Relaxed surfaces of PtGe2 (Pnnm)

Miller indices refer to the conventional cell with roughly a = 5.8 Å, b = 6.2 Å, c = 2.9 Å. A slab's termination, or an adsorbate's site, needn't be the most stable one. Unless it was free, the lattice is the bulk crystal's, which may come from another functional.

A (110) slab (8 Ge and 4 Pt atoms), relaxed in RPBE:
12
Lattice="3.0206 0 0 0 8.6175 0 0 0 22.4592" pbc="T T F"
Ge 0 6.6 7.675
Ge 1.51 2.077 8.407
Pt 0 4.046 9.053
Pt 1.51 8.285 9.102
Ge 1.51 5.879 9.982
Ge 0 0.417 11.068
Ge 0 2.909 11.391
Ge 1.51 6.065 12.477
Pt 1.51 3.658 13.357
Pt 0 7.897 13.406
Ge 1.51 1.249 14.052
Ge 0 5.344 14.784

A (110) slab with CO added as an adsorbate (1 C, 16 Ge, 1 O and 8 Pt atoms), relaxed in RPBE with the first 12 atoms held:
26
Lattice="6.0411 0 0 0 8.6175 0 0 0 22.4592" pbc="T T F"
Ge 0 6.6 6.425
Ge 3.021 6.6 6.425
Ge 1.51 2.077 7.157
Ge 4.531 2.077 7.157
Pt 0 4.046 7.803
Pt 3.021 4.046 7.803
Pt 1.51 8.285 7.852
Pt 4.531 8.285 7.852
Ge 1.51 5.879 8.732
Ge 4.531 5.879 8.732
Ge 0 0.417 9.818
Ge 3.021 0.417 9.818
Ge 3.019 2.906 10.126
Ge 0.001 2.914 10.156
Ge 1.396 6.017 11.268
Ge 4.645 6.018 11.268
Pt 1.54 3.608 12.14
Pt 4.5 3.608 12.134
Pt 3.02 7.791 12.117
Pt 0 8.034 12.08
Ge 1.564 1.209 12.833
Ge 4.479 1.21 12.833
Ge 3.022 5.384 13.461
Ge 6.037 3.861 14.143
C 6.019 1.952 15.049
O 6.011 1.359 16.055

A (110) slab with CO added as an adsorbate (1 C, 16 Ge, 1 O and 8 Pt atoms), relaxed in RPBE with the first 12 atoms held:
26
Lattice="6.0411 0 0 0 8.6175 0 0 0 22.4592" pbc="T T F"
Ge 0 6.6 6.425
Ge 3.021 6.6 6.425
Ge 1.51 2.077 7.157
Ge 4.531 2.077 7.157
Pt 0 4.046 7.803
Pt 3.021 4.046 7.803
Pt 1.51 8.285 7.852
Pt 4.531 8.285 7.852
Ge 1.51 5.879 8.732
Ge 4.531 5.879 8.732
Ge 0 0.417 9.818
Ge 3.021 0.417 9.818
Ge 0 2.919 10.106
Ge 3.021 2.911 10.126
Ge 1.435 6.066 11.235
Ge 4.606 6.066 11.235
Pt 1.504 3.66 12.042
Pt 4.537 3.66 12.042
Pt 3.021 7.907 12.096
Pt 0 7.976 12.196
Ge 1.59 1.303 12.961
Ge 4.451 1.303 12.961
Ge 3.021 5.328 13.373
C 0 7.379 14.065
Ge 0 3.13 14.181
O 0 7.087 15.181

A (110) slab (16 Ge and 8 Pt atoms), relaxed in RPBE with the first 12 atoms held:
24
Lattice="6.0411 0 0 0 8.6175 0 0 0 22.4592" pbc="T T F"
Ge 0 6.6 6.425
Ge 3.021 6.6 6.425
Ge 1.51 2.077 7.157
Ge 4.531 2.077 7.157
Pt 0 4.046 7.803
Pt 3.021 4.046 7.803
Pt 1.51 8.285 7.852
Pt 4.531 8.285 7.852
Ge 1.51 5.879 8.732
Ge 4.531 5.879 8.732
Ge 0 0.417 9.818
Ge 3.021 0.417 9.818
Ge 0 2.918 10.142
Ge 3.019 2.91 10.144
Ge 1.448 6.032 11.276
Ge 4.594 6.029 11.275
Pt 0 7.956 12.001
Pt 1.518 3.618 12.103
Pt 4.519 3.615 12.102
Pt 3.023 7.895 12.217
Ge 1.465 1.194 12.935
Ge 4.577 1.195 12.939
Ge 3.021 5.32 13.438
Ge 0.001 3.13 14.202
